Relaxed point defects in Co7Al (Fm-3m)

Each is one defect in a periodic cell, named by the atoms that it adds and removes. Nearby atoms may have rearranged, and its site needn't be the most stable one. Unless it was free, the lattice is the bulk crystal's, which may come from another functional.

One interstitial H atom (AlCo7H, net moment 11.3 μB), relaxed in r2SCAN with the lattice free:
9
Lattice="3.5688 0 -3.5688 -3.5688 -3.5688 0 0 3.5688 -3.5688" pbc="T T T"
Co 1.686 1.683 -6.998
Co 3.47 3.468 -6.967
Co -0.068 -1.886 -5.182
Co -1.883 -0.07 -5.182
Co 1.686 -0.132 -5.182
Co -0.13 1.683 -5.182
H 1.686 1.683 -5.182
Co -1.883 -1.886 -3.367
Al -0.099 -0.101 -3.398

Cu in place of one Co atom (Al8Co55Cu, net moment 90.8 μB), relaxed in r2SCAN:
64
Lattice="7.0854 0 -7.0854 -7.0854 -7.0854 0 0 7.0854 -7.0854" pbc="T T T"
Co 0 -1.767 -12.397
Co 1.78 3.548 -12.397
Al 0 -0.004 -10.624
Co 1.78 1.774 -10.623
Al 3.547 3.544 -10.627
Co 5.314 5.313 -10.627
Co 0 -5.312 -8.852
Co 0 -1.771 -8.857
Co -1.771 -0.001 -8.855
Co 1.771 -0.001 -8.855
Co 0 1.769 -8.861
Co 3.543 1.771 -8.857
Co -1.771 3.544 -8.854
Co 1.771 3.544 -8.854
Co 5.314 3.544 -8.858
Co 3.543 5.314 -8.857
Al 0 -3.539 -7.089
Co -1.771 -1.77 -7.087
Co 1.771 -1.77 -7.087
Al -3.538 -0.001 -7.086
Co 0 0 -7.085
Al 3.538 -0.001 -7.086
Co -5.306 1.768 -7.091
Co -1.77 1.772 -7.086
Co 1.77 1.772 -7.086
Co 5.306 1.768 -7.091
Co -3.542 3.542 -7.085
Al 0 3.542 -7.085
Co 3.542 3.542 -7.085
Co -1.771 5.311 -7.087
Co 1.771 5.311 -7.087
Cu 0 -5.314 -5.314
Co -1.78 -3.537 -5.311
Co -3.543 -1.771 -5.314
Co 0 -1.776 -5.316
Co 3.543 -1.771 -5.314
Co -5.306 -0.005 -5.317
Co -1.77 -0.001 -5.313
Co 1.77 -0.001 -5.313
Co 5.306 -0.005 -5.317
Co -3.543 1.771 -5.314
Co 0 1.771 -5.314
Co 3.543 1.771 -5.314
Co -1.77 3.544 -5.315
Co 1.77 3.544 -5.315
Co -1.78 -5.311 -3.537
Al -3.547 -3.542 -3.542
Co 0 -3.529 -3.529
Co -5.314 -1.773 -3.541
Co -1.771 -1.769 -3.541
Co 1.771 -1.769 -3.541
Co -3.542 0 -3.543
Al 0 0.001 -3.544
Co 3.542 0 -3.543
Co -1.77 1.771 -3.542
Co 1.77 1.771 -3.542
Co 0 3.542 -3.543
Co -3.543 -5.314 -1.771
Co -5.314 -3.541 -1.773
Co -3.543 -1.771 -1.771
Co 0 -1.771 -1.771
Co -1.771 -0.001 -1.774
Co 1.771 -0.001 -1.774
Co 0 -0.013 -0.013

Cu in place of one Al atom (Al7Co56Cu, net moment 93.6 μB), relaxed in r2SCAN:
64
Lattice="7.0854 0 -7.0854 -7.0854 -7.0854 0 0 7.0854 -7.0854" pbc="T T T"
Co 3.543 3.543 -14.165
Co 3.543 1.786 -12.385
Co 1.786 3.543 -12.385
Co 5.3 3.543 -12.385
Co 3.543 5.3 -12.385
Al 0 0 -10.628
Co 3.543 0.006 -10.628
Co 1.786 1.786 -10.628
Co 5.3 1.786 -10.628
Co 0.006 3.543 -10.628
Cu 3.543 3.543 -10.628
Co 7.079 3.543 -10.628
Co 1.786 5.3 -10.628
Co 5.3 5.3 -10.628
Co 3.543 7.079 -10.628
Co 0 -1.775 -8.86
Co -1.775 0 -8.86
Co 1.775 0 -8.86
Co 0 1.775 -8.86
Co 3.543 1.786 -8.871
Co 1.786 3.543 -8.871
Co 5.3 3.543 -8.871
Co 3.543 5.3 -8.871
Al 0 -3.543 -7.085
Co -1.775 -1.775 -7.086
Co 1.775 -1.775 -7.085
Al -3.543 0 -7.085
Co 0 0 -7.085
Al 3.543 0 -7.085
Co -1.775 1.775 -7.085
Co 1.775 1.775 -7.086
Co 5.311 1.775 -7.086
Al 0 3.543 -7.085
Co 3.543 3.543 -7.091
Co 1.775 5.311 -7.086
Co -3.543 -5.311 -5.311
Co 0 -5.311 -5.311
Co -5.311 -3.543 -5.311
Co -1.775 -3.543 -5.311
Co -3.543 -1.775 -5.311
Co 0 -1.775 -5.311
Co -5.311 0 -5.311
Co -1.775 0 -5.311
Co 1.775 0 -5.311
Co 5.311 0 -5.311
Co 0 1.775 -5.311
Co 0 5.311 -5.311
Co -5.311 -5.311 -3.543
Co -1.775 -5.311 -3.543
Al -3.543 -3.543 -3.543
Co -5.311 -1.775 -3.543
Co -1.775 -1.775 -3.543
Al 0 0 -3.543
Co -3.543 -5.311 -1.775
Co -5.311 -3.543 -1.775
Co -1.775 -3.543 -1.775
Co -3.543 -1.775 -1.775
Co 0 -1.775 -1.775
Co -1.775 0 -1.775
Co 1.775 0 -1.775
Co 0 1.775 -1.775
Co -5.311 -5.311 0
Co -1.775 -1.775 0
Co 0 0 0
